Relaxed structures from a DFT study of an O vacancy near the interface of amorphous Al2O3 on amorphous SiO2

They can include metastable forms and reference structures, such as a clean host or a free molecule. Learned potentials proposed many of the starting structures, and made any amorphous part.

A periodic cell (Al52O147Si35, charge -2), relaxed in r2SCAN:
234
Lattice="11 0 0 0 11 0 0 0 24.3453" pbc="T T T"
Al 5.382 1.095 0.054
Al 2.423 2.868 0.059
O 3.934 8.994 0.185
O 10.426 9.963 0.167
O 0.9 2.005 0.283
O 3.026 6.186 0.28
Si 7.049 7.549 0.255
O 4.042 2.177 0.421
Si 8.906 5.411 0.418
Al 6.009 4.918 0.543
O 2.074 10.569 0.595
Al 10.461 2.937 0.805
Al 0.39 0.351 0.888
Al 9.91 8.137 1.014
O 7.664 4.521 1.137
O 9.654 1.429 1.239
O 5.996 6.645 1.17
O 8.055 8.458 1.192
O 1.789 8.142 1.547
Al 3.636 10.29 1.482
O 9.498 6.306 1.649
O 5.098 0.268 1.667
O 2.564 3.608 1.71
Al 2.369 6.479 1.85
O 5.419 4.148 2.005
Al 4.146 2.987 2.081
O 10.836 3.625 2.4
Al 8.518 1.293 2.564
O 10.5 8.592 2.582
O 0.518 10.944 2.633
O 7.474 10.891 2.749
O 1.167 5.619 2.797
Al 7.412 9.14 2.805
Al 1.204 9.277 2.846
Al 7.118 4.192 2.937
Al 10.293 5.306 2.895
Al 5.385 6.854 2.905
O 7.098 2.334 3.016
O 5.817 8.513 2.997
Al 1.482 3.767 3.108
O 3.02 9.972 3.093
Al 5.907 0.929 3.195
O 3.626 6.576 3.181
O 4.394 2.06 3.569
O 8.727 4.514 3.645
O 1.621 2.086 3.871
O 6.301 5.653 3.9
Al 0.276 0.99 4.013
O 9.528 1.4 4.011
O 8.385 8.423 4.063
O 10.22 6.304 4.336
Al 10.187 8.035 4.282
O 2.711 4.164 4.374
O 0.975 8.604 4.484
Al 3.836 10.34 4.608
O 5.52 10.904 4.63
Al 3.013 5.832 4.75
Al 3.113 2.414 4.925
Al 9.119 5.225 5.297
O 2.957 0.576 5.543
Al 9.347 2.346 5.492
O 10.866 3.183 5.492
O 0.208 10.95 5.499
O 3.543 8.855 5.552
Al 6.194 5.973 5.727
O 4.375 5.76 5.813
Al 7.873 8.241 5.764
Al 1.86 8.374 5.939
O 8.347 3.683 6.029
O 7.989 6.416 5.979
O 1.974 6.637 6.117
O 6.089 7.763 6.126
O 7.946 10.059 6.085
Al 6.479 0.066 6.181
O 9.823 8.375 6.165
Al 9.672 10.412 6.463
Al 1.593 0.185 6.581
O 6.549 1.709 6.555
O 3.482 3.008 6.627
O 10.279 5.465 6.698
O 9.409 1.209 6.814
Al 4.706 8.566 6.835
Al 10.958 3.916 7.043
O 6.073 4.629 6.99
Al 7.087 3.208 7.138
Al 4.311 4.57 7.243
O 5.572 10.035 7.225
O 1.686 9.539 7.326
Al 9.79 6.902 7.59
O 1.257 1.468 7.712
O 1.524 4.253 7.682
Al 1.812 5.967 7.829
Al 2.505 2.826 8.24
O 10.131 10.45 8.199
O 3.509 5.858 8.338
Al 10.493 1.3 8.356
O 10.106 3.103 8.389
O 0.426 6.971 8.445
O 8.742 8.109 8.504
O 3.974 8.745 8.472
O 8.703 5.685 8.737
O 7.335 3.315 8.938
O 4.238 3.572 8.92
Al 2.414 9.391 8.996
Al 5.697 9.597 8.966
Al 8.927 9.694 9.233
O 7.311 10.373 9.299
Al 8.963 4.042 9.361
Al 7.728 6.987 9.403
O 6.198 7.902 9.586
O 5.039 0.097 9.686
Al 5.793 3.63 9.822
O 1.893 2.745 9.926
O 2.414 10.87 9.934
Al 3.665 5.337 10.14
O 10.825 1.02 10.181
O 1.702 5.466 10.179
Al 0.631 6.892 10.237
O 1.857 8.22 10.281
O 5.563 5.271 10.376
Al 6.652 0.627 10.5
Al 1.578 1.25 10.807
O 9.505 9.858 10.843
O 8.286 1.213 10.885
O 9.806 4.149 10.891
O 5.907 2.367 11.067
O 7.74 6.707 11.127
O 3.964 6.882 11.082
Al 4.02 10.828 11.094
Si 9.639 0.406 11.21
Al 5.824 6.957 11.208
O 10.259 7.253 11.172
Al 1.463 3.965 11.283
O 3.29 4.15 11.647
Si 2.893 7.985 11.606
O 3.633 9.335 11.858
O 5.786 10.891 11.916
O 3.081 1.003 12.019
O 0.917 2.359 12.187
O 7.597 3.929 12.156
Si 9 7.06 12.162
Si 9.166 4.268 12.387
Si 6.442 2.919 12.572
O 0.901 4.944 12.647
O 10.166 0.612 12.719
O 1.959 7.366 12.744
O 5.95 7.774 12.737
O 9.248 5.728 13.035
Si 3.707 4.014 13.245
O 8.5 8.206 13.163
Si 10.778 1.993 13.333
O 5.3 3.816 13.254
O 9.711 3.171 13.404
Si 6.069 0.2 13.491
O 6.859 1.639 13.468
Si 1.669 5.978 13.591
Si 3.205 1.104 13.667
Si 6.987 8.332 13.858
O 3.08 2.692 13.965
O 3.127 5.325 13.991
O 4.62 0.503 14.144
O 6.838 9.967 14.116
O 2.066 0.18 14.328
O 0.169 1.74 14.864
O 0.817 6.406 14.861
O 6.845 7.669 15.288
Si 1.08 0.599 15.569
Si 6.715 6.135 16.073
O 0.201 10.387 16.135
Si 0.164 6.442 16.332
O 10.057 5.295 16.533
O 10.534 7.912 16.579
O 2.029 1.251 16.675
O 5.413 6.4 17.137
O 7.854 6.438 17.348
Si 10.823 9.319 17.315
O 1.316 6.135 17.411
Si 8.931 5.346 17.72
O 1.626 3.531 17.812
O 8.297 3.852 17.822
O 3.41 7.862 17.774
Si 1.912 1.977 18.122
O 9.604 9.815 18.245
O 9.065 1.33 18.275
Si 4.37 6.633 18.272
O 1.086 9.107 18.286
Si 1.895 5.004 18.402
O 3.463 5.298 18.552
Si 8.192 2.588 18.78
Si 2.572 8.803 18.767
O 3.317 1.814 18.922
O 3.373 10.186 18.89
O 0.785 1.204 18.962
O 6.67 2.075 19.091
O 9.678 5.734 19.136
Si 9.33 0.049 19.309
Si 3.455 0.48 19.849
O 1.139 5.104 19.831
O 4.86 7.034 19.818
O 7.772 10.871 19.99
O 8.758 2.99 20.24
O 2.499 8.039 20.208
Si 6.538 0.934 20.251
O 4.998 0.439 20.382
Si 10.711 5.622 20.37
Si 0.497 0.803 20.63
O 2.181 0.44 20.891
Si 3.797 7.45 20.972
O 0.202 2.365 21.129
O 10.955 6.991 21.165
Si 9.822 3.11 21.422
O 10.136 4.678 21.556
O 6.808 1.6 21.717
O 4.374 8.677 21.889
O 3.411 6.252 21.977
O 9.753 8.937 22.191
O 0.083 0.195 22.26
Si 10.924 7.838 22.507
O 9.066 2.531 22.763
O 1.387 8.451 22.835
Si 9.919 10.346 22.929
Si 7.822 1.506 22.953
O 8.464 0.024 23.089
O 2.529 4.043 23.183
Si 4.953 9.286 23.231
Si 3.486 5.334 23.303
O 5.114 10.86 23.252
O 5.039 4.867 23.514
O 6.326 8.498 23.57
O 7.905 6.372 23.857
O 10.438 7.226 23.943
O 6.937 1.83 24.281
O 9.98 4.359 24.297
Al 2.124 8.866 24.29

A periodic cell (Al52O147Si35, charge -1, net moment 1 μB), relaxed in r2SCAN:
234
Lattice="11 0 0 0 11 0 0 0 24.3453" pbc="T T T"
Al 5.384 1.096 0.053
Al 2.424 2.865 0.061
O 10.435 9.986 0.148
O 3.939 9.003 0.181
O 0.897 2.005 0.276
O 3.022 6.186 0.281
Si 7.056 7.545 0.254
O 4.044 2.177 0.419
Si 8.893 5.393 0.426
Al 5.994 4.914 0.55
O 2.078 10.579 0.604
Al 10.466 2.937 0.815
Al 0.388 0.357 0.898
Al 9.912 8.12 1.017
O 7.651 4.518 1.141
O 9.653 1.432 1.242
O 6 6.643 1.167
O 8.062 8.455 1.189
O 1.799 8.149 1.548
Al 3.64 10.295 1.488
O 9.505 6.297 1.64
O 5.104 0.27 1.664
O 2.562 3.603 1.71
Al 2.37 6.485 1.852
O 5.41 4.149 2.013
Al 4.143 2.981 2.086
O 10.841 3.629 2.404
Al 8.521 1.295 2.569
O 10.505 8.591 2.576
O 0.514 10.948 2.639
O 7.477 10.893 2.747
O 1.175 5.622 2.805
Al 7.418 9.143 2.802
Al 1.206 9.285 2.845
Al 7.115 4.191 2.944
Al 10.299 5.307 2.898
Al 5.393 6.856 2.904
O 7.098 2.335 3.017
O 5.824 8.515 2.992
Al 1.488 3.767 3.113
O 3.022 9.979 3.098
Al 5.911 0.927 3.196
O 3.634 6.58 3.177
O 4.395 2.053 3.572
O 8.729 4.515 3.646
O 1.624 2.087 3.877
O 6.305 5.656 3.904
Al 0.276 0.995 4.022
O 9.527 1.4 4.018
O 8.391 8.429 4.063
O 10.219 6.308 4.335
Al 10.19 8.039 4.279
O 2.722 4.162 4.375
O 0.972 8.614 4.482
Al 3.839 10.349 4.61
O 5.526 10.902 4.631
Al 3.021 5.832 4.737
Al 3.117 2.414 4.931
Al 9.118 5.228 5.296
Al 9.345 2.345 5.499
O 10.869 3.171 5.502
O 0.21 10.954 5.509
O 2.961 0.581 5.554
O 3.547 8.861 5.552
Al 6.196 5.976 5.73
O 4.376 5.762 5.812
Al 7.874 8.244 5.761
Al 1.864 8.381 5.929
O 8.35 3.687 6.037
O 7.992 6.42 5.985
O 1.975 6.642 6.094
O 6.092 7.766 6.131
O 7.95 10.059 6.091
Al 6.483 0.068 6.18
O 9.826 8.373 6.17
Al 9.675 10.413 6.468
Al 1.596 0.186 6.587
O 6.548 1.712 6.557
O 3.485 3.013 6.64
O 10.285 5.465 6.696
O 9.405 1.209 6.824
Al 4.709 8.572 6.832
Al 10.954 3.913 7.046
O 6.073 4.635 7.002
Al 7.084 3.21 7.138
Al 4.309 4.577 7.241
O 5.575 10.041 7.228
O 1.689 9.535 7.327
Al 9.795 6.909 7.577
O 1.26 1.465 7.726
O 1.518 4.255 7.69
Al 1.811 5.971 7.786
Al 2.499 2.83 8.243
O 10.136 10.45 8.206
O 3.498 5.868 8.332
Al 10.492 1.3 8.357
O 10.108 3.102 8.399
O 0.436 6.962 8.442
O 8.755 8.108 8.514
O 3.983 8.748 8.477
O 8.7 5.681 8.735
O 7.329 3.305 8.945
O 4.228 3.596 8.941
Al 2.415 9.381 8.992
Al 5.699 9.6 8.964
Al 8.931 9.694 9.236
O 7.314 10.371 9.307
Al 8.957 4.04 9.354
Al 7.732 6.986 9.395
O 6.203 7.903 9.596
O 5.045 0.102 9.695
Al 5.793 3.628 9.825
O 1.901 2.74 9.937
O 2.415 10.855 9.944
Al 3.666 5.326 10.125
O 10.821 1.017 10.189
O 1.715 5.452 10.211
Al 0.646 6.876 10.225
O 1.865 8.211 10.286
O 5.576 5.268 10.384
Al 6.656 0.621 10.503
Al 1.575 1.241 10.804
O 8.28 1.216 10.905
O 9.775 4.152 10.898
O 9.496 9.855 10.855
O 5.9 2.374 11.089
O 7.753 6.717 11.127
O 3.971 6.869 11.083
Al 4.011 10.816 11.085
Si 9.635 0.405 11.216
Al 5.824 6.946 11.189
O 10.289 7.239 11.186
Al 1.484 3.954 11.297
Si 2.901 7.975 11.604
O 3.31 4.136 11.667
O 3.653 9.32 11.862
O 5.8 10.876 11.923
O 3.09 0.998 12.019
Si 9.02 7.052 12.149
O 0.922 2.35 12.194
O 7.584 3.937 12.22
Si 9.16 4.265 12.396
Si 6.431 2.911 12.589
O 10.156 0.613 12.729
O 0.912 4.926 12.67
O 1.984 7.357 12.76
O 5.958 7.723 12.758
O 9.234 5.729 13.053
O 8.519 8.204 13.162
Si 10.779 1.991 13.335
O 5.308 3.817 13.315
Si 3.707 3.999 13.261
O 9.717 3.177 13.416
Si 6.059 0.192 13.494
O 6.846 1.631 13.493
Si 1.681 5.971 13.596
Si 3.203 1.088 13.663
Si 7.01 8.346 13.804
O 3.087 2.673 13.978
O 3.135 5.31 14.02
O 6.819 9.946 14.134
O 4.612 0.476 14.153
O 2.057 0.165 14.312
O 0.167 1.74 14.867
O 0.819 6.41 14.864
O 6.898 7.646 15.259
Si 1.083 0.594 15.555
O 0.213 10.378 16.124
Si 6.756 6.408 16.299
Si 0.155 6.458 16.322
O 10.011 5.329 16.513
O 10.51 7.918 16.578
O 2.041 1.248 16.653
O 5.394 6.458 17.16
Si 10.807 9.334 17.309
O 1.277 6.12 17.421
O 7.906 6.497 17.453
O 1.572 3.513 17.807
O 8.236 3.905 17.817
Si 8.984 5.342 17.773
O 3.373 7.866 17.773
Si 1.891 1.958 18.103
O 9.568 9.848 18.199
O 9.048 1.383 18.269
Si 4.3 6.642 18.301
O 1.048 9.095 18.302
Si 1.876 4.979 18.389
O 3.459 5.265 18.465
Si 8.162 2.623 18.786
Si 2.542 8.823 18.776
O 0.772 1.152 18.922
O 3.294 1.828 18.91
O 3.351 10.198 18.865
O 6.643 2.108 19.084
O 9.738 5.72 19.156
Si 9.306 0.074 19.285
Si 3.435 0.492 19.836
O 1.192 5.107 19.846
O 4.825 7.011 19.817
O 7.739 10.886 19.938
Si 6.516 0.949 20.235
O 8.734 3.074 20.223
O 2.496 8.052 20.21
O 4.979 0.449 20.36
Si 10.77 5.62 20.41
Si 0.474 0.795 20.605
O 2.162 0.442 20.87
Si 3.779 7.461 20.997
O 0.176 2.368 21.053
O 10.995 6.999 21.175
Si 9.814 3.118 21.405
O 10.174 4.675 21.574
O 6.806 1.606 21.694
O 4.39 8.681 21.883
O 3.395 6.253 21.98
O 0.061 0.206 22.215
O 9.768 8.938 22.182
Si 10.951 7.858 22.516
O 9.062 2.522 22.73
O 1.415 8.48 22.822
Si 7.815 1.503 22.936
Si 9.918 10.353 22.918
O 8.456 0.02 23.064
O 2.526 4.04 23.18
Si 4.964 9.29 23.235
O 5.13 10.863 23.241
Si 3.48 5.331 23.31
O 5.035 4.873 23.51
O 6.331 8.491 23.565
O 7.922 6.374 23.856
O 10.48 7.243 23.947
O 6.935 1.836 24.261
O 9.962 4.342 24.292
Al 2.127 8.88 24.296

A periodic cell (Al52O147Si35, charge +2), relaxed in HSE06:
234
Lattice="11 0 0 0 11 0 0 0 24.3453" pbc="T T T"
Al 5.31 1.011 0.125
Al 2.383 8.447 0.06
Al 2.483 2.951 0.157
O 2.865 6.371 0.199
Si 7.125 7.457 0.256
O 4.181 8.757 0.288
O 1.026 1.993 0.362
Si 8.885 5.193 0.432
O 4.054 2.187 0.508
Al 5.976 4.855 0.598
O 2.364 10.315 0.602
Al 0.869 0.253 0.757
Al 10.493 2.839 0.86
O 7.631 4.385 1.125
O 9.411 1.563 1.167
O 6.064 6.578 1.17
Al 9.832 7.796 1.262
O 8.084 8.35 1.252
O 9.548 6.074 1.649
Al 3.824 10.015 1.621
O 5.122 0.198 1.713
O 1.884 8.029 1.707
O 2.628 3.741 1.766
Al 2.378 6.338 1.944
O 5.422 4.136 2.077
Al 4.154 2.978 2.191
O 10.906 3.568 2.404
O 0.602 10.892 2.494
Al 8.492 1.293 2.572
O 10.515 8.564 2.613
Al 7.388 9.127 2.84
O 7.473 10.867 2.774
Al 5.431 6.803 2.923
O 5.776 8.495 2.919
Al 1.25 9.221 2.884
Al 7.116 4.134 3.006
Al 10.313 5.17 2.999
O 1.18 5.557 2.951
O 7.067 2.298 3.086
Al 1.506 3.706 3.199
O 3.688 6.45 3.177
O 3.053 9.901 3.184
Al 5.91 0.884 3.252
O 4.402 1.999 3.621
O 8.745 4.41 3.678
Al 0.309 0.899 3.922
O 1.648 2.017 3.883
O 6.361 5.637 3.925
O 9.588 1.376 3.961
O 8.37 8.405 4.079
O 10.15 6.29 4.325
Al 10.186 8.017 4.338
O 2.77 4.081 4.42
O 0.968 8.573 4.515
Al 3.852 10.31 4.689
O 5.537 10.851 4.671
Al 3.039 5.764 4.767
Al 3.142 2.35 4.985
Al 9.116 5.205 5.341
Al 9.398 2.382 5.409
O 10.865 3.319 5.405
O 0.233 10.912 5.447
O 2.975 0.552 5.599
O 3.555 8.822 5.611
O 4.404 5.719 5.819
Al 6.215 5.953 5.763
Al 7.878 8.229 5.792
O 7.995 6.405 6.018
Al 1.873 8.342 5.957
O 8.369 3.661 6.056
O 1.992 6.6 6.091
O 6.097 7.745 6.143
O 7.963 10.049 6.104
Al 6.495 0.044 6.217
O 9.824 8.36 6.177
Al 9.68 10.439 6.433
Al 1.577 0.157 6.582
O 6.552 1.68 6.595
O 9.482 1.242 6.734
O 3.512 2.975 6.683
O 10.296 5.486 6.713
Al 4.725 8.537 6.879
Al 10.957 3.926 7.019
O 6.091 4.603 7.02
Al 7.101 3.177 7.146
Al 4.331 4.552 7.257
O 1.679 9.516 7.342
O 5.591 10.008 7.256
Al 9.809 6.917 7.592
O 1.255 1.455 7.705
O 1.523 4.235 7.679
Al 1.823 5.946 7.782
Al 2.496 2.814 8.231
O 10.107 10.49 8.178
Al 10.492 1.316 8.319
O 3.512 5.866 8.318
O 10.115 3.109 8.376
O 0.464 6.956 8.443
O 8.772 8.117 8.518
O 3.991 8.747 8.516
O 8.715 5.695 8.743
O 7.344 3.292 8.956
O 4.237 3.624 8.981
Al 2.415 9.366 8.998
Al 5.702 9.6 8.986
Al 8.933 9.709 9.22
Al 8.961 4.047 9.328
O 7.313 10.367 9.334
Al 7.75 6.997 9.388
O 6.214 7.893 9.59
O 5.053 0.096 9.733
Al 5.816 3.624 9.834
O 1.929 2.717 9.93
O 2.414 10.835 9.966
Al 3.696 5.307 10.09
O 10.815 1.025 10.171
O 1.746 5.433 10.203
Al 0.673 6.856 10.214
O 1.877 8.197 10.305
O 5.604 5.265 10.392
Al 6.663 0.611 10.522
Al 1.563 1.224 10.777
O 9.512 9.856 10.839
O 8.276 1.205 10.941
O 9.723 4.156 10.894
O 5.915 2.382 11.122
O 7.774 6.746 11.128
O 3.982 6.846 11.084
Al 5.825 6.936 11.145
Al 3.989 10.792 11.085
Si 9.641 0.403 11.199
O 10.332 7.233 11.199
Al 1.533 3.937 11.273
Si 2.92 7.956 11.601
O 3.331 4.114 11.694
O 3.672 9.296 11.88
O 5.823 10.86 11.956
O 3.089 0.962 12.053
Si 9.051 7.049 12.126
O 0.939 2.347 12.171
O 7.563 3.97 12.308
Si 9.144 4.278 12.39
Si 6.428 2.914 12.616
O 0.925 4.906 12.635
O 10.174 0.617 12.716
O 5.959 7.737 12.723
O 2.024 7.344 12.787
O 9.242 5.743 13.058
O 8.544 8.207 13.165
Si 10.778 2.013 13.277
Si 3.704 3.973 13.279
O 9.728 3.197 13.408
O 5.303 3.793 13.383
Si 6.068 0.206 13.504
O 6.849 1.637 13.537
Si 1.694 5.941 13.553
Si 3.232 1.071 13.675
Si 7.024 8.4 13.681
O 3.092 2.645 14.013
O 3.115 5.272 14.057
O 4.633 0.46 14.198
O 6.825 9.943 14.178
O 2.115 0.16 14.407
O 0.172 1.774 14.826
O 0.772 6.348 14.814
O 6.864 7.603 15.174
Si 1.052 0.635 15.513
O 0.143 10.415 16.054
Si 0.082 6.483 16.218
O 10.419 7.953 16.425
O 9.864 5.451 16.542
Si 6.608 6.979 16.545
O 1.828 1.224 16.781
O 5.214 6.666 17.145
Si 10.763 9.328 17.148
O 1.149 6.244 17.393
O 7.776 6.669 17.519
O 1.505 3.643 17.686
O 8.695 1.498 17.791
O 3.224 8.081 17.823
Si 8.967 5.599 17.866
O 9.355 9.85 17.9
Si 1.788 2.12 18.091
O 8.233 4.178 18.079
Si 1.726 5.09 18.345
Si 4.095 6.819 18.341
O 0.81 9.125 18.34
Si 8.552 0.064 18.43
O 3.303 5.428 18.46
O 3.215 1.99 18.85
Si 8.15 2.754 18.767
Si 2.321 8.937 18.869
O 2.956 10.392 19.017
O 0.674 1.528 19.138
O 6.625 2.342 19.115
O 9.702 6.197 19.155
O 7.408 10.895 19.497
Si 3.366 0.709 19.831
O 0.963 5.096 19.765
O 4.724 7.146 19.795
O 9.09 2.57 20.043
Si 6.386 1.097 20.141
O 4.912 0.531 20.184
O 2.399 8.118 20.259
Si 10.64 5.752 20.434
Si 0.771 1.328 20.765
Si 3.704 7.522 21.048
O 2.327 0.934 21.073
O 10.689 0.235 21.226
O 9.705 4.739 21.27
Si 9.742 3.159 21.432
O 0.289 2.683 21.502
O 0.093 6.841 21.469
O 6.792 1.525 21.59
O 3.371 6.232 21.925
O 4.404 8.658 21.941
O 9.985 8.98 22.07
Si 10.018 10.508 22.548
O 8.858 2.607 22.637
Si 0.081 7.934 22.653
O 8.504 0.027 22.781
Si 7.755 1.449 22.897
O 1.593 8.43 22.89
O 2.501 4.093 23.242
Si 3.427 5.395 23.319
Si 5.069 9.19 23.303
O 5.143 10.767 23.291
O 6.472 8.401 23.503
O 4.962 4.952 23.593
O 8.034 6.294 23.886
O 10.849 10.618 23.889
O 10.557 7.491 24.102
O 6.837 1.745 24.164
O 10.007 4.228 24.237

A periodic cell (Al52O147Si35, charge +1, net moment 1 μB), relaxed in HSE06:
234
Lattice="11 0 0 0 11 0 0 0 24.3453" pbc="T T T"
Al 5.33 1.025 0.111
Al 2.482 2.937 0.146
Al 2.376 8.464 0.059
O 2.871 6.371 0.206
Si 7.124 7.457 0.255
O 4.175 8.761 0.307
O 1.021 1.981 0.36
Si 8.891 5.201 0.432
O 4.055 2.182 0.501
Al 5.985 4.852 0.589
O 2.362 10.331 0.61
Al 0.854 0.248 0.782
Al 10.497 2.842 0.858
O 7.638 4.391 1.135
O 9.428 1.565 1.192
O 6.067 6.577 1.175
Al 9.845 7.804 1.243
O 8.089 8.351 1.248
Al 3.825 10.04 1.609
O 5.133 0.215 1.715
O 9.539 6.084 1.659
O 1.88 8.036 1.706
O 2.628 3.72 1.766
Al 2.382 6.35 1.939
O 5.426 4.129 2.07
Al 4.161 2.968 2.176
O 10.911 3.57 2.41
O 0.613 10.895 2.525
Al 8.497 1.292 2.581
O 10.521 8.56 2.611
Al 7.403 9.124 2.835
O 7.48 10.865 2.784
O 1.188 5.561 2.946
Al 5.435 6.802 2.918
O 5.796 8.489 2.939
Al 1.255 9.223 2.886
Al 7.122 4.134 2.997
Al 10.316 5.175 2.993
O 7.073 2.298 3.094
Al 1.514 3.71 3.194
O 3.691 6.457 3.179
O 3.067 9.902 3.18
Al 5.916 0.886 3.251
O 4.404 2.004 3.622
O 8.749 4.412 3.683
Al 0.31 0.907 3.938
O 1.648 2.025 3.897
O 6.359 5.632 3.925
O 9.586 1.372 3.979
O 8.382 8.408 4.082
O 10.164 6.286 4.33
Al 10.193 8.015 4.334
O 2.767 4.088 4.426
O 0.973 8.577 4.52
Al 3.858 10.313 4.686
O 5.541 10.857 4.676
Al 3.04 5.771 4.766
Al 3.145 2.356 4.984
Al 9.122 5.204 5.34
Al 9.396 2.38 5.423
O 10.865 3.31 5.42
O 0.235 10.915 5.462
O 2.979 0.553 5.6
O 3.559 8.826 5.613
O 4.404 5.725 5.822
Al 6.217 5.954 5.758
Al 7.884 8.228 5.791
O 7.998 6.403 6.012
Al 1.877 8.346 5.962
O 8.37 3.662 6.062
O 1.996 6.605 6.099
O 6.103 7.745 6.149
O 7.967 10.049 6.107
Al 6.5 0.045 6.218
O 9.829 8.357 6.181
Al 9.684 10.438 6.441
Al 1.585 0.161 6.588
O 6.556 1.68 6.603
O 9.479 1.24 6.749
O 3.514 2.977 6.684
O 10.297 5.485 6.718
Al 4.73 8.539 6.88
Al 10.961 3.927 7.027
O 6.091 4.604 7.017
Al 7.102 3.18 7.15
Al 4.331 4.556 7.258
O 1.686 9.52 7.347
O 5.596 10.01 7.258
Al 9.812 6.919 7.595
O 1.26 1.458 7.71
O 1.528 4.238 7.683
Al 1.827 5.949 7.794
Al 2.501 2.816 8.239
O 10.112 10.487 8.184
Al 10.498 1.316 8.328
O 3.517 5.867 8.323
O 10.118 3.11 8.381
O 0.464 6.959 8.447
O 8.772 8.12 8.519
O 3.994 8.75 8.516
O 8.714 5.697 8.74
O 7.346 3.299 8.957
O 4.24 3.621 8.979
Al 2.423 9.375 9.005
Al 5.702 9.603 8.991
Al 8.933 9.711 9.225
Al 8.964 4.051 9.332
O 7.313 10.369 9.338
Al 7.75 6.999 9.39
O 6.215 7.896 9.592
O 5.052 0.1 9.733
Al 5.818 3.629 9.836
O 1.931 2.72 9.936
O 2.419 10.844 9.969
Al 3.696 5.309 10.1
O 10.821 1.027 10.174
O 1.746 5.436 10.197
Al 0.675 6.861 10.22
O 1.882 8.201 10.301
O 5.605 5.269 10.389
Al 6.662 0.617 10.526
Al 1.569 1.23 10.794
O 9.515 9.861 10.84
O 8.28 1.208 10.933
O 9.735 4.161 10.892
O 5.914 2.387 11.118
O 7.774 6.743 11.126
O 3.986 6.849 11.086
Al 3.999 10.803 11.1
Si 9.645 0.408 11.202
Al 5.83 6.939 11.155
O 10.326 7.237 11.19
Al 1.529 3.942 11.28
Si 2.922 7.96 11.602
O 3.331 4.125 11.689
O 3.681 9.297 11.871
O 5.812 10.878 11.957
O 3.079 0.96 12.066
Si 9.05 7.051 12.126
O 0.937 2.355 12.176
O 7.569 3.969 12.284
Si 9.15 4.279 12.388
Si 6.43 2.923 12.614
O 0.925 4.92 12.633
O 10.179 0.62 12.714
O 5.969 7.735 12.73
O 2.016 7.35 12.776
O 9.243 5.744 13.052
O 8.548 8.214 13.152
Si 10.782 2.011 13.293
Si 3.707 3.989 13.278
O 9.726 3.194 13.402
O 5.307 3.815 13.366
Si 6.067 0.216 13.511
O 6.849 1.647 13.529
Si 1.683 5.955 13.564
Si 3.224 1.081 13.694
Si 7.033 8.4 13.695
O 3.099 2.662 14.006
O 3.114 5.289 14.048
O 4.633 0.472 14.197
O 6.83 9.95 14.155
O 2.113 0.18 14.43
O 0.173 1.772 14.832
O 0.763 6.371 14.811
O 6.897 7.611 15.176
Si 1.037 0.628 15.55
O 0.155 10.396 16.061
Si 0.063 6.516 16.223
O 10.407 7.973 16.426
O 9.858 5.457 16.507
Si 6.623 7.051 16.577
O 1.809 1.245 16.803
O 5.201 6.814 17.145
Si 10.671 9.364 17.192
O 1.147 6.251 17.377
O 7.758 6.611 17.529
O 8.563 1.456 17.674
O 1.52 3.658 17.699
Si 8.964 5.54 17.842
O 3.18 8.149 17.852
O 9.305 9.878 17.884
Si 8.062 10.911 17.933
Si 1.788 2.133 18.122
O 8.263 4.118 18.054
Si 1.738 5.114 18.336
Si 4.074 6.895 18.339
O 3.313 5.482 18.424
O 0.753 9.129 18.366
Si 8.154 2.652 18.702
O 3.23 2.009 18.846
Si 2.253 8.979 18.903
O 9.718 6.174 19.108
O 2.871 10.433 19.1
O 0.704 1.551 19.194
O 6.621 2.367 19.161
O 7.325 10.88 19.401
O 0.992 5.13 19.767
O 4.697 7.185 19.805
Si 3.365 0.755 19.865
O 9.122 2.545 19.984
Si 6.401 1.044 20.094
O 4.892 0.544 20.214
O 2.361 8.128 20.281
Si 10.635 5.755 20.401
Si 0.796 1.368 20.819
O 2.368 1.045 21.13
Si 3.671 7.537 21.05
O 9.689 4.752 21.233
O 10.825 0.234 21.392
Si 9.706 3.164 21.364
O 0.066 6.854 21.444
O 0.259 2.721 21.52
O 6.786 1.433 21.578
O 3.359 6.237 21.93
O 4.367 8.657 21.971
O 9.957 8.98 22.119
O 8.806 2.664 22.591
Si 0.06 7.918 22.647
Si 10.039 10.502 22.618
O 8.55 0.071 22.849
Si 7.75 1.467 22.859
O 1.57 8.422 22.903
O 2.497 4.097 23.252
Si 3.424 5.399 23.316
Si 5.058 9.189 23.31
O 5.132 10.762 23.316
O 6.461 8.398 23.51
O 4.96 4.956 23.596
O 8.023 6.287 23.888
O 10.802 10.506 24.018
O 6.841 1.774 24.145
O 10.554 7.424 24.093
O 10.012 4.231 24.251
